Relaxed structures from a DFT study of C at the asymmetric 52.2° grain boundary (3 -4 0)/(2 -11 10) (Σ75) in bcc Mo

They can include metastable forms and reference structures, such as a clean host or a free molecule. Learned potentials proposed many of the starting structures, and made any amorphous part.

The guest in the perfect crystal (1 C and 144 Mo atoms), relaxed in r2SCAN:
145
Lattice="14.3525 0 0 -3.2855 13.9714 0 -6.0522 -6.5748 11.231" pbc="T T T"
Mo 0.033 0.001 0.036
Mo 5.533 6.993 0.001
Mo 8.29 10.474 0.004
Mo -0.392 3.159 0.292
Mo 2.421 6.626 0.309
Mo 5.185 10.106 0.317
Mo 7.967 13.596 0.318
Mo 10.877 2.738 0.627
Mo -0.702 6.22 0.62
Mo 2.083 9.713 0.622
Mo 4.837 13.221 0.628
Mo 7.767 2.362 0.939
Mo 10.535 5.848 0.935
Mo -1.033 9.245 0.926
Mo 1.733 12.821 0.936
Mo 7.429 5.48 1.248
Mo -1.348 12.099 1.214
Mo 4.664 2.016 1.252
Mo 10.19 8.947 1.25
C 1.724 0.053 1.407
Mo 1.511 1.978 1.6
Mo 4.325 5.13 1.564
Mo 7.087 8.597 1.566
Mo 9.852 12.061 1.562
Mo 12.783 1.255 1.878
Mo 1.196 4.832 1.888
Mo 3.981 8.229 1.879
Mo 6.748 11.715 1.875
Mo 9.678 0.856 2.187
Mo -1.92 4.364 2.192
Mo 0.865 7.856 2.194
Mo 3.639 11.339 2.187
Mo 6.549 0.481 2.496
Mo 9.33 3.971 2.497
Mo -2.258 7.451 2.505
Mo 0.555 10.918 2.522
Mo 3.416 0.104 2.778
Mo 6.226 3.603 2.81
Mo 8.983 7.084 2.814
Mo -2.619 10.525 2.84
Mo 0.372 -0.265 3.086
Mo 5.879 6.72 3.127
Mo 8.636 10.2 3.128
Mo 3.135 3.275 3.155
Mo 11.599 -0.649 3.43
Mo 2.77 6.358 3.446
Mo 5.532 9.833 3.439
Mo -0.037 2.888 3.473
Mo 8.473 -1.024 3.744
Mo 11.226 2.465 3.748
Mo -0.356 5.972 3.758
Mo 2.431 9.454 3.758
Mo 5.359 -1.4 4.058
Mo 8.117 2.089 4.054
Mo -3.472 5.579 4.065
Mo -0.694 9.06 4.069
Mo 2.246 -1.802 4.373
Mo 5.009 1.718 4.368
Mo 7.773 5.206 4.37
Mo -3.818 8.688 4.383
Mo -0.87 -2.16 4.684
Mo 1.895 1.364 4.688
Mo 4.671 4.843 4.691
Mo 7.431 8.323 4.691
Mo 10.374 -2.531 4.992
Mo -1.215 0.96 4.994
Mo 1.55 4.477 5.008
Mo 4.322 7.952 5.007
Mo 7.262 -2.906 5.306
Mo 10.026 0.583 5.3
Mo -1.571 4.083 5.321
Mo 1.207 7.576 5.318
Mo 4.148 -3.287 5.627
Mo 6.91 0.207 5.61
Mo 9.676 3.698 5.615
Mo -1.913 7.193 5.63
Mo 3.795 -0.169 5.909
Mo 6.567 3.324 5.929
Mo -5.023 6.815 5.935
Mo -2.255 10.307 5.941
Mo 0.687 -0.545 6.224
Mo 3.454 2.95 6.249
Mo -5.368 9.929 6.248
Mo 6.221 6.441 6.252
Mo -2.424 -0.922 6.549
Mo 0.34 2.574 6.563
Mo 3.111 6.069 6.567
Mo 5.875 9.555 6.561
Mo 8.815 -1.302 6.86
Mo -2.772 2.193 6.865
Mo -0.005 5.692 6.877
Mo 2.764 9.18 6.873
Mo 5.7 -1.678 7.172
Mo 8.468 1.81 7.168
Mo -3.117 5.309 7.181
Mo -0.351 8.804 7.185
Mo 2.589 -2.053 7.484
Mo 5.352 1.433 7.479
Mo 8.123 4.928 7.482
Mo -3.465 8.424 7.496
Mo -0.521 -2.427 7.797
Mo 2.242 1.061 7.794
Mo 5.009 4.552 7.797
Mo -6.576 8.047 7.821
Mo -3.634 -2.804 8.104
Mo -0.867 0.687 8.11
Mo 1.897 4.178 8.116
Mo 4.669 7.671 8.136
Mo 7.601 -3.182 8.419
Mo -3.976 0.309 8.415
Mo -1.213 3.804 8.43
Mo 1.553 7.295 8.435
Mo 4.486 -3.563 8.739
Mo 7.257 -0.074 8.727
Mo -4.318 3.419 8.724
Mo -1.563 6.919 8.745
Mo 4.141 -0.45 9.038
Mo 6.913 3.025 9.037
Mo 1.375 -3.938 9.053
Mo -4.674 6.542 9.051
Mo -1.734 -4.309 9.362
Mo 1.032 -0.821 9.354
Mo 3.792 2.659 9.355
Mo 6.569 6.138 9.357
Mo -4.85 -4.667 9.673
Mo -2.071 -1.186 9.662
Mo 0.69 2.296 9.675
Mo 3.454 5.784 9.678
Mo 6.39 -5.069 9.987
Mo -5.195 -1.558 9.976
Mo -2.417 1.923 9.98
Mo 0.346 5.413 9.991
Mo 3.276 -5.445 10.301
Mo 6.032 -1.952 10.288
Mo -5.533 1.53 10.287
Mo -2.763 5.038 10.297
Mo 0.15 -5.82 10.615
Mo 2.931 -2.331 10.607
Mo 5.694 1.144 10.599
Mo -5.852 4.614 10.572
Mo -0.173 -2.698 10.917
Mo 2.584 0.782 10.918
Mo 5.328 4.227 10.89
Mo -2.976 -6.204 10.959
Mo -3.271 -3.023 11.205

The guest in the perfect crystal (1 C and 143 Mo atoms), relaxed in r2SCAN:
144
Lattice="14.3525 0 0 -3.2855 13.9714 0 -6.0522 -6.5748 11.231" pbc="T T T"
Mo 2.761 3.482 0.002
Mo 5.523 6.984 0.005
Mo 8.287 10.483 0.004
Mo -0.385 3.109 0.317
Mo 2.41 6.605 0.314
Mo 5.178 10.098 0.318
Mo 7.985 13.599 0.311
Mo 10.887 2.737 0.626
Mo -0.701 6.233 0.625
Mo 2.064 9.722 0.627
Mo 4.853 13.218 0.628
Mo 7.782 2.367 0.94
Mo 10.54 5.859 0.937
Mo -1.05 9.371 0.94
Mo 1.75 12.822 0.955
Mo 10.191 8.969 1.249
Mo -1.459 12.547 1.183
Mo 4.681 2.009 1.273
Mo 7.429 5.484 1.253
Mo 1.495 1.529 1.476
Mo 4.314 5.106 1.564
Mo 7.081 8.599 1.564
Mo 9.84 12.086 1.565
Mo 12.777 1.235 1.878
Mo 1.204 4.705 1.873
Mo 3.968 8.217 1.877
Mo 6.733 11.711 1.877
Mo 9.673 0.854 2.187
Mo -1.91 4.357 2.185
Mo 0.854 7.84 2.184
Mo 3.629 11.328 2.194
Mo 6.57 0.481 2.503
Mo 9.336 3.973 2.499
Mo -2.257 7.468 2.496
Mo 0.506 10.963 2.494
Mo 3.447 0.104 2.798
Mo 6.222 3.602 2.818
Mo 8.981 7.097 2.813
Mo -2.611 10.588 2.804
Mo 0.303 -0.277 3.12
Mo 3.101 3.214 3.118
Mo 5.869 6.713 3.133
Mo 8.64 10.217 3.114
Mo 11.573 -0.651 3.432
Mo -0.014 2.837 3.426
Mo 2.756 6.331 3.433
Mo 5.53 9.829 3.444
Mo 11.241 2.458 3.735
Mo -0.355 5.959 3.744
Mo 2.413 9.45 3.745
Mo 8.465 -1.028 3.754
Mo -0.704 9.081 4.05
Mo 5.351 -1.404 4.063
Mo 8.13 2.092 4.063
Mo -3.469 5.577 4.057
Mo 2.236 -1.778 4.343
Mo 5.01 1.713 4.374
Mo 7.77 5.205 4.377
Mo -3.813 8.7 4.368
Mo -0.875 -2.156 4.686
Mo 1.892 1.337 4.656
Mo 4.658 4.827 4.684
Mo 7.427 8.319 4.691
Mo 10.367 -2.534 4.999
Mo -1.219 0.96 5
Mo 1.544 4.444 4.993
Mo 4.314 7.942 5.006
Mo 7.253 -2.911 5.31
Mo 10.025 0.581 5.307
Mo -1.566 4.074 5.302
Mo 1.203 7.568 5.302
Mo 4.14 -3.284 5.618
Mo 6.909 0.209 5.621
Mo 9.672 3.701 5.624
Mo -1.907 7.192 5.613
Mo 3.796 -0.167 5.923
Mo 6.556 3.33 5.941
Mo -5.023 6.818 5.929
Mo -2.256 10.309 5.924
Mo 0.684 -0.55 6.232
Mo 3.447 2.947 6.24
Mo -5.374 9.931 6.234
Mo 6.22 6.439 6.267
Mo 3.106 6.062 6.546
Mo -2.429 -0.926 6.556
Mo 0.336 2.565 6.55
Mo 5.872 9.552 6.58
Mo 8.808 -1.307 6.875
Mo -2.78 2.191 6.861
Mo 0 5.684 6.864
Mo 2.756 9.178 6.861
Mo 5.701 -1.677 7.18
Mo 8.461 1.818 7.183
Mo -3.115 5.304 7.173
Mo -0.347 8.801 7.175
Mo 2.586 -2.047 7.477
Mo 5.35 1.438 7.491
Mo 8.115 4.935 7.496
Mo -3.458 8.427 7.484
Mo -0.526 -2.423 7.796
Mo 2.235 1.07 7.793
Mo 5 4.558 7.808
Mo -6.578 8.046 7.816
Mo -3.644 -2.815 8.12
Mo -0.876 0.685 8.113
Mo 1.902 4.188 8.121
Mo 4.63 7.666 8.125
Mo 7.595 -3.189 8.432
Mo -3.989 0.304 8.43
Mo -1.21 3.801 8.422
Mo 1.549 7.294 8.428
Mo 4.501 -3.568 8.743
Mo 7.251 -0.06 8.74
Mo -4.33 3.42 8.742
Mo -1.557 6.918 8.734
Mo 1.392 -3.932 9.044
Mo 4.141 -0.448 9.045
Mo -4.658 6.522 9.024
Mo 6.906 3.072 9.055
Mo -1.718 -4.288 9.339
Mo 1.03 -0.817 9.357
Mo 3.795 2.666 9.36
Mo -7.843 6.234 9.457
Mo -2.086 -1.196 9.675
Mo 0.685 2.297 9.675
Mo 3.439 5.783 9.672
Mo -4.884 -4.783 9.753
Mo 6.384 -5.066 9.986
Mo -5.196 -1.596 9.986
Mo -2.431 1.917 9.986
Mo 0.335 5.412 9.989
Mo 3.289 -5.444 10.298
Mo 6.042 -1.944 10.298
Mo -5.543 1.539 10.299
Mo -2.767 5.031 10.299
Mo 0.222 -5.813 10.605
Mo 2.938 -2.327 10.609
Mo 5.698 1.174 10.611
Mo -5.888 4.669 10.611
Mo -2.677 -6.165 10.895
Mo -0.173 -2.7 10.921
Mo 2.584 0.789 10.92
Mo 5.317 4.283 10.925
C -4.772 -6.418 11.105

The boundary with its guests taken out again (294 Mo atoms), relaxed in r2SCAN:
294
Lattice="9.4523 0 -0.004 -3.1508 15.7539 0.0138 2.8174 -1.0878 31.3392" pbc="T T T"
Mo 1.575 7.875 0.005
Mo 4.726 7.878 0.005
Mo 0.03 5.672 0.308
Mo 3.179 5.676 0.3
Mo 6.327 5.672 0.3
Mo 1.614 3.466 0.606
Mo 4.763 3.466 0.61
Mo 7.914 3.464 0.616
Mo 0.013 1.252 0.932
Mo 3.171 1.252 0.928
Mo 6.312 1.252 0.932
Mo -1.594 14.807 1.268
Mo 1.553 14.809 1.284
Mo 4.701 14.809 1.274
Mo -0.043 12.622 1.591
Mo 3.103 12.613 1.603
Mo 6.255 12.619 1.588
Mo -1.621 10.402 1.889
Mo 1.537 10.403 1.91
Mo 4.683 10.406 1.904
Mo 0.005 8.178 2.204
Mo 3.152 8.18 2.219
Mo 6.288 8.177 2.206
Mo 1.618 5.975 2.532
Mo 4.764 5.991 2.527
Mo 7.919 5.981 2.524
Mo 0.06 3.797 2.804
Mo 3.213 3.804 2.794
Mo 6.363 3.805 2.801
Mo 1.621 1.564 3.086
Mo 4.77 1.564 3.11
Mo 7.906 1.554 3.114
Mo -0.042 15.106 3.521
Mo 3.093 15.11 3.53
Mo 6.252 15.108 3.494
Mo -1.658 12.945 3.795
Mo 1.489 12.973 3.837
Mo 4.639 12.962 3.812
Mo 3.067 10.717 4.094
Mo 6.21 10.745 4.068
Mo -0.084 10.752 4.056
Mo 7.845 8.472 4.341
Mo 1.61 8.452 4.404
Mo 4.704 8.487 4.426
Mo 0.088 6.242 4.807
Mo 3.238 6.274 4.783
Mo 6.393 6.255 4.779
Mo 1.718 4.095 5.023
Mo 4.865 4.124 5.003
Mo 8.017 4.108 5.025
Mo 0.136 1.881 5.161
Mo 3.281 1.892 5.174
Mo 6.41 1.898 5.2
Mo -1.738 15.41 5.726
Mo 4.505 15.37 5.858
Mo 1.375 15.39 6.043
Mo 2.902 13.232 6.112
Mo -0.238 13.256 6.136
Mo 6.102 13.319 6.1
Mo 1.394 11.013 6.201
Mo 4.555 11.102 6.212
Mo 7.669 11.068 6.208
Mo -0.095 8.785 6.318
Mo 6.264 8.746 6.456
Mo 3.186 8.735 6.648
Mo 4.956 6.556 7.121
Mo 8.218 1.898 7.213
Mo 3.469 4.297 7.216
Mo 1.809 6.386 7.228
Mo 8.13 6.583 7.201
Mo 1.985 1.899 7.263
Mo 5.124 2.179 7.327
Mo 0.293 4.174 7.25
Mo 6.652 4.408 7.285
Mo 1.093 8.806 8.388
Mo 7.854 9.463 8.425
Mo 5.225 10.165 8.451
Mo 2.649 11.051 8.45
Mo -0.039 11.686 8.495
Mo 6.788 12.394 8.501
Mo 4.204 13.223 8.491
Mo 1.493 13.912 8.583
Mo -1.148 14.685 8.585
Mo 5.685 15.405 8.721
Mo 6.174 0.312 8.93
Mo 3.481 1.021 9.203
Mo 0.717 1.918 9.392
Mo 7.561 2.718 9.444
Mo 2.292 4.109 9.533
Mo 4.942 3.392 9.558
Mo 9.131 4.919 9.649
Mo 6.508 5.619 9.7
Mo 3.932 6.298 9.694
Mo 1.381 6.962 10.095
Mo 8.247 7.724 10.19
Mo 5.623 8.42 10.224
Mo 3.067 9.213 10.397
Mo 0.437 10.013 10.58
Mo 7.262 10.719 10.632
Mo 4.643 11.456 10.672
Mo 2.014 12.218 10.747
Mo -0.64 12.94 10.797
Mo 6.192 13.674 10.858
Mo 3.559 14.398 10.958
Mo 0.902 15.092 11.089
Mo 1.396 0.076 11.225
Mo 8.194 0.81 11.334
Mo 5.567 1.54 11.452
Mo 2.922 2.278 11.584
Mo 9.739 3.041 11.7
Mo 7.11 3.774 11.788
Mo 4.479 4.514 11.858
Mo 1.879 5.227 11.983
Mo 8.697 5.962 12.116
Mo 6.089 6.692 12.188
Mo 3.498 7.438 12.312
Mo 0.883 8.177 12.467
Mo 7.711 8.918 12.562
Mo 5.118 9.652 12.657
Mo 2.519 10.403 12.765
Mo -0.12 11.155 12.869
Mo 6.699 11.893 12.949
Mo 4.08 12.618 13.033
Mo 1.441 13.347 13.131
Mo -1.2 14.083 13.229
Mo 5.614 14.806 13.329
Mo 6.125 -0.223 13.438
Mo 3.493 0.512 13.552
Mo 10.299 1.24 13.66
Mo 7.662 1.973 13.767
Mo 5.036 2.71 13.875
Mo 2.415 3.447 13.979
Mo 9.236 4.183 14.087
Mo 6.608 4.918 14.194
Mo 4.001 5.656 14.292
Mo 1.389 6.391 14.413
Mo 8.216 7.127 14.523
Mo 5.603 7.869 14.629
Mo 3 8.611 14.74
Mo 0.379 9.354 14.85
Mo 7.204 10.091 14.957
Mo 4.589 10.831 15.057
Mo 1.968 11.567 15.16
Mo -0.665 12.302 15.26
Mo 6.156 13.034 15.361
Mo 3.523 13.765 15.46
Mo 0.889 14.493 15.564
Mo 10.854 -0.532 15.667
Mo 8.23 0.173 15.785
Mo 5.596 0.902 15.889
Mo 2.963 1.632 15.988
Mo 9.783 2.365 16.089
Mo 7.151 3.099 16.189
Mo 4.53 3.835 16.292
Mo 1.915 4.575 16.392
Mo 8.74 5.313 16.499
Mo 6.118 6.055 16.609
Mo 3.516 6.797 16.72
Mo 0.903 7.539 16.826
Mo 7.73 8.275 16.936
Mo 5.118 9.01 17.057
Mo 2.511 9.748 17.155
Mo -0.117 10.483 17.262
Mo 6.704 11.219 17.37
Mo 4.083 11.956 17.474
Mo 1.457 12.693 17.582
Mo -1.18 13.426 17.689
Mo 5.626 14.154 17.797
Mo 2.994 14.889 17.911
Mo 3.505 -0.14 18.02
Mo 10.319 0.583 18.12
Mo 7.678 1.319 18.218
Mo 5.039 2.048 18.315
Mo 2.42 2.774 18.4
Mo 9.239 3.511 18.48
Mo 6.6 4.263 18.584
Mo 4.001 5.014 18.692
Mo 1.407 5.748 18.787
Mo 8.235 6.489 18.882
Mo 5.621 7.228 19.037
Mo 3.03 7.974 19.161
Mo 0.422 8.704 19.233
Mo 7.239 9.439 19.366
Mo 4.64 10.152 19.491
Mo 2.009 10.892 19.561
Mo -0.62 11.625 19.649
Mo 6.197 12.388 19.765
Mo 3.552 13.126 19.897
Mo 0.925 13.856 20.015
Mo 7.722 14.59 20.124
Mo 8.217 -0.426 20.26
Mo 5.56 0.268 20.391
Mo 2.926 0.993 20.491
Mo 9.759 1.726 20.552
Mo 7.104 2.449 20.602
Mo 4.476 3.21 20.677
Mo 1.857 3.947 20.717
Mo 8.682 4.653 20.769
Mo 6.052 5.453 20.952
Mo 3.496 6.246 21.125
Mo 0.872 6.942 21.159
Mo 7.738 7.704 21.254
Mo 2.611 9.047 21.649
Mo 5.187 8.368 21.655
Mo -0.012 9.747 21.7
Mo 6.827 10.558 21.816
Mo 4.177 11.274 21.791
Mo 1.558 11.948 21.905
Mo 8.402 12.748 21.957
Mo 5.638 13.645 22.146
Mo 2.945 14.354 22.419
Mo 3.434 -0.739 22.628
Mo 10.267 -0.019 22.764
Mo 7.626 0.754 22.766
Mo 2.331 2.272 22.848
Mo 4.915 1.443 22.858
Mo 9.158 2.98 22.854
Mo 6.47 3.615 22.899
Mo 3.893 4.501 22.898
Mo 1.265 5.203 22.924
Mo 8.026 5.86 22.96
Mo 3.995 12.487 24.022
Mo 0.989 8.083 24.148
Mo 7.31 8.28 24.121
Mo 2.467 10.258 24.064
Mo 5.65 10.369 24.133
Mo 8.826 10.492 24.098
Mo 0.901 12.768 24.136
Mo 7.134 12.768 24.086
Mo 4.163 8.111 24.228
Mo 5.933 5.931 24.701
Mo 2.855 5.92 24.893
Mo 9.214 5.881 25.031
Mo 1.45 3.598 25.141
Mo 4.564 3.564 25.137
Mo 7.725 3.653 25.148
Mo 3.017 1.347 25.249
Mo 6.216 1.434 25.237
Mo 9.357 1.41 25.213
Mo 7.743 -0.724 25.306
Mo 4.614 -0.704 25.491
Mo 10.857 -0.744 25.623
Mo 2.709 12.768 26.149
Mo 5.838 12.774 26.175
Mo 8.983 12.785 26.188
Mo 4.254 10.542 26.345
Mo 1.102 10.558 26.324
Mo 7.401 10.571 26.326
Mo 9.031 8.424 26.542
Mo 2.726 8.411 26.57
Mo 5.881 8.392 26.566
Mo 4.415 6.179 26.923
Mo 7.509 6.214 26.944
Mo 1.274 6.194 27.008
Mo 2.908 3.921 27.281
Mo 6.052 3.949 27.255
Mo 9.203 3.914 27.293
Mo 4.479 1.704 27.537
Mo 7.63 1.693 27.512
Mo 10.777 1.721 27.554
Mo 6.026 -0.444 27.819
Mo 9.161 -0.44 27.828
Mo 2.867 -0.442 27.855
Mo 1.213 13.112 28.235
Mo 4.348 13.102 28.239
Mo 7.498 13.102 28.263
Mo 2.755 10.861 28.548
Mo 9.059 10.869 28.545
Mo 5.906 10.862 28.555
Mo 1.2 8.685 28.825
Mo 4.355 8.675 28.822
Mo 7.501 8.691 28.817
Mo 2.831 6.489 29.143
Mo 5.967 6.486 29.13
Mo 9.114 6.488 29.145
Mo 4.436 4.26 29.445
Mo 7.582 4.263 29.439
Mo 10.74 4.264 29.46
Mo 6.016 2.053 29.746
Mo 2.864 2.047 29.761
Mo 9.162 2.044 29.758
Mo 4.418 -0.143 30.075
Mo 7.565 -0.143 30.065
Mo 10.713 -0.141 30.081
Mo 2.807 13.414 30.417
Mo 5.948 13.414 30.421
Mo 9.106 13.414 30.417
Mo 1.205 11.202 30.733
Mo 4.356 11.2 30.739
Mo 7.505 11.2 30.742
Mo 2.792 8.994 31.049
Mo 5.94 8.99 31.049
Mo 9.089 8.994 31.041
Mo 1.242 6.789 31.339
